Relaxed crystal structures

YRhTiO5 (P4/nmm), relaxed in r2SCAN:
{"group": "P4/nmm", "origin": 2, "cell": {"a": 3.994, "c": 12.231}, "sites": [["Y", "2c", 0.25, 0.25, 0.4181], ["Rh", "2a", 0.75, 0.25, 0], ["Ti", "2c", 0.25, 0.25, 0.8008], ["O", "2b", 0.75, 0.25, 0.5], ["O", "2c", 0.25, 0.25, 0.6602], ["O", "2c", 0.25, 0.25, 0.9799], ["O", "4f", 0.75, 0.25, 0.1684]]}

YRhTiO5 (Pbam), relaxed in r2SCAN:
{"group": "Pbam", "cell": {"a": 7.32, "b": 8.621, "c": 5.898}, "sites": [["Y", "4g", 0.137, 0.1704, 0], ["Rh", "4f", 0, 0.5, 0.2479], ["Ti", "4h", 0.3868, 0.3531, 0.5], ["O", "4e", 0, 0, 0.2803], ["O", "4g", 0.1724, 0.4378, 0], ["O", "4h", 0.1613, 0.424, 0.5], ["O", "8i", 0.389, 0.2157, 0.2447]]}

YRhTiO5 (C2/c), relaxed in r2SCAN:
{"group": "C2/c", "cell": {"a": 6.814, "b": 8.946, "c": 7.265, "beta": 116.23}, "sites": [["Y", "4e", 0, 0.1744, 0.25], ["Rh", "4b", 0.5, 0, 0.5], ["Ti", "4e", 0, 0.1854, 0.75], ["O", "4e", 0.5, 0.0915, 0.75], ["O", "8f", 0.1835, 0.0533, 0.9309], ["O", "8f", 0.3794, 0.2099, 0.3923]]}

YRhTiO5 (Cmc21), relaxed in r2SCAN:
{"group": "Cmc2_1", "cell": {"a": 3.991, "b": 10.009, "c": 10.411}, "sites": [["Y", "4a", 0, 0.2085, 0.25], ["Rh", "4a", 0, 0.1428, 0.557], ["Ti", "4a", 0, 0.1317, 0.9484], ["O", "4a", 0, 0.7971, 0.2619], ["O", "4a", 0, 0.0481, 0.1096], ["O", "4a", 0, 0.0445, 0.3908], ["O", "4a", 0, 0.3121, 0.0496], ["O", "4a", 0, 0.3235, 0.4489]]}

YRhTiO5 (P21), relaxed in r2SCAN:
{"group": "P2_1", "cell": {"a": 3.975, "b": 11.701, "c": 3.98, "beta": 92.74}, "sites": [["Y", "2a", 0.0799, 0, 0.1516], ["Rh", "2a", 0.4597, 0.6499, 0.2815], ["Ti", "2a", 0.4099, 0.3242, 0.2552], ["O", "2a", 0.0376, 0.8438, 0.7769], ["O", "2a", 0.0406, 0.1111, 0.6793], ["O", "2a", 0.4449, 0.4858, 0.145], ["O", "2a", 0.461, 0.1594, 0.2084], ["O", "2a", 0.4907, 0.3294, 0.718]]}

YRhTiO5 (Cmc21), relaxed in r2SCAN:
{"group": "Cmc2_1", "cell": {"a": 3.07, "b": 9.786, "c": 11.986}, "sites": [["Y", "4a", 0, 0.9592, 0.25], ["Rh", "4a", 0, 0.2036, 0.3924], ["Ti", "4a", 0, 0.2088, 0.0864], ["O", "4a", 0, 0.2896, 0.2371], ["O", "4a", 0, 0.5726, 0.3573], ["O", "4a", 0, 0.5849, 0.1308], ["O", "4a", 0, 0.8351, 0.4277], ["O", "4a", 0, 0.8343, 0.061]]}

YRhTiO5 (Pbam), relaxed in r2SCAN:
{"group": "Pbam", "cell": {"a": 6.927, "b": 8.737, "c": 5.953}, "sites": [["Y", "4g", 0.1154, 0.1712, 0], ["Ti", "4f", 0, 0.5, 0.2465], ["Rh", "4h", 0.4213, 0.3426, 0.5], ["O", "4e", 0, 0, 0.2655], ["O", "4g", 0.1687, 0.4407, 0], ["O", "4h", 0.1534, 0.4112, 0.5], ["O", "8i", 0.3746, 0.1984, 0.2367]]}

YGaTiO5 (Pbam), relaxed in r2SCAN:
{"group": "Pbam", "cell": {"a": 7.372, "b": 8.522, "c": 5.773}, "sites": [["Y", "4g", 0.1384, 0.1701, 0], ["Ga", "4f", 0, 0.5, 0.2431], ["Ti", "4h", 0.3799, 0.3535, 0.5], ["O", "4e", 0, 0, 0.2797], ["O", "4g", 0.1683, 0.4401, 0], ["O", "4h", 0.1536, 0.4232, 0.5], ["O", "8i", 0.3887, 0.2107, 0.2493]]}

YScTiO5 (Pbam), relaxed in r2SCAN:
{"group": "Pbam", "cell": {"a": 7.398, "b": 8.698, "c": 5.985}, "sites": [["Y", "4g", 0.1375, 0.1697, 0], ["Sc", "4f", 0, 0.5, 0.2447], ["Ti", "4h", 0.3866, 0.352, 0.5], ["O", "4e", 0, 0, 0.2853], ["O", "4g", 0.176, 0.4419, 0], ["O", "4h", 0.1603, 0.4105, 0.5], ["O", "8i", 0.386, 0.2174, 0.2463]]}

YRhTiO5 (P21/c), relaxed in r2SCAN:
{"group": "P2_1/c", "cell": {"a": 8.724, "b": 9.879, "c": 9.886, "beta": 124.47}, "sites": [["Y", "4e", 0.2379, 0.2512, 0.4683], ["Y", "4e", 0.2619, 0.7491, 0.2283], ["Rh", "4e", 0.0763, 0.5569, 0.9107], ["Rh", "4e", 0.4289, 0.0568, 0.3356], ["Ti", "4e", 0.0643, 0.5645, 0.4001], ["Ti", "4e", 0.4341, 0.066, 0.8377], ["O", "4e", 0.0104, 0.119, 0.9593], ["O", "4e", 0.019, 0.1231, 0.4591], ["O", "4e", 0.1168, 0.7399, 0.3618], ["O", "4e", 0.1767, 0.0521, 0.8104], ["O", "4e", 0.1778, 0.0608, 0.3017], ["O", "4e", 0.3216, 0.5523, 0.1359], ["O", "4e", 0.3234, 0.5558, 0.6204], ["O", "4e", 0.388, 0.2405, 0.747], ["O", "4e", 0.4813, 0.6233, 0.9401], ["O", "4e", 0.4899, 0.6196, 0.4487]]}

YRhTiO5 (Pbam), relaxed in r2SCAN+rVV10:
{"group": "Pbam", "cell": {"a": 7.266, "b": 8.606, "c": 5.895}, "sites": [["Y", "4g", 0.1354, 0.1703, 0], ["Rh", "4f", 0, 0.5, 0.2476], ["Ti", "4h", 0.3877, 0.3524, 0.5], ["O", "4e", 0, 0, 0.2802], ["O", "4g", 0.1736, 0.4375, 0], ["O", "4h", 0.1607, 0.4233, 0.5], ["O", "8i", 0.3884, 0.2156, 0.2442]]}

YRhTiO5 (P21/c), relaxed in r2SCAN+rVV10:
{"group": "P2_1/c", "cell": {"a": 8.698, "b": 9.858, "c": 9.848, "beta": 124.42}, "sites": [["Y", "4e", 0.2383, 0.2512, 0.4679], ["Y", "4e", 0.2617, 0.7493, 0.2273], ["Rh", "4e", 0.0762, 0.5569, 0.9103], ["Rh", "4e", 0.429, 0.0568, 0.3354], ["Ti", "4e", 0.0646, 0.5642, 0.4], ["Ti", "4e", 0.4339, 0.0656, 0.8373], ["O", "4e", 0.011, 0.1192, 0.9592], ["O", "4e", 0.0192, 0.1233, 0.4592], ["O", "4e", 0.1168, 0.7402, 0.3618], ["O", "4e", 0.1775, 0.0522, 0.8103], ["O", "4e", 0.1783, 0.0608, 0.3017], ["O", "4e", 0.3209, 0.5519, 0.1352], ["O", "4e", 0.3226, 0.5556, 0.6198], ["O", "4e", 0.3886, 0.2408, 0.7472], ["O", "4e", 0.4809, 0.6235, 0.94], ["O", "4e", 0.4894, 0.6197, 0.4481]]}
